Relaxed point defects in Pd4Ge (P-1)

Each is one defect in a periodic cell, named by the atoms that it adds and removes. Nearby atoms may have rearranged, and its site needn't be the most stable one. Unless it was free, the lattice is the bulk crystal's, which may come from another functional.

One interstitial He atom (Ge10HePd40), relaxed in r2SCAN with the lattice free:
51
Lattice="6.6349 2.3103 6.0399 1.492 -7.0398 -6.1142 3.5116 7.2545 -5.9725" pbc="T T T"
Pd 6.7 0.274 -9.133
Pd 4.751 2.379 -9.088
Pd 4.041 -0.238 -7.989
Ge 7.96 2.003 -7.698
Pd 5.799 1.408 -6.66
Pd 3.383 -3.391 -6.605
Pd 7.156 -0.95 -6.601
Pd 4.256 3.724 -6.521
Pd 5.653 5.933 -5.624
Pd 2.129 -5.944 -5.527
Pd 4.655 -1.168 -5.494
Pd 3.274 1.217 -5.487
Pd 8.566 1.216 -5.441
Pd 6.962 3.489 -5.285
Ge 2.428 -2.829 -4.377
Ge 7.743 -1.822 -4.353
Ge 4.87 2.744 -4.309
Ge 10.288 2.668 -4.343
Pd 4.123 -4.544 -4.121
Pd 6.323 0.553 -4.054
Pd 3.483 5.18 -3.958
Pd 8.757 5.16 -4.044
Pd 2.99 -0.795 -3.399
Pd 5.617 -2.132 -3.082
Pd 2.719 2.62 -2.953
Pd 6.118 4.745 -3
Pd 8.882 -0.056 -2.89
Pd 8.123 2.605 -2.938
He 4.208 0.535 -2.677
Pd 8.178 -2.635 -1.997
Pd 7.906 6.819 -1.967
Pd 3.166 -3.104 -1.904
Pd 5.421 2.331 -1.896
Ge 1.301 -0.047 -1.701
Ge 9.269 4.603 -1.674
Ge 6.69 0.128 -1.635
Ge 3.919 4.613 -1.581
Pd 4.676 -1.133 -0.677
Pd 5.929 -3.566 -0.556
Pd 7.253 3.798 -0.62
Pd 3.174 1.242 -0.491
Pd 9.573 8.421 -0.467
Pd 8.495 1.283 -0.26
Pd 7.289 -1.315 0.283
Pd 5.855 1.089 0.627
Pd 4.723 3.563 0.576
Pd 8.376 5.898 0.688
Ge 3.868 -0.004 1.599
Pd 7.46 2.993 1.908
Pd 7.055 0.179 3.012
Pd 5.103 2.208 3.116
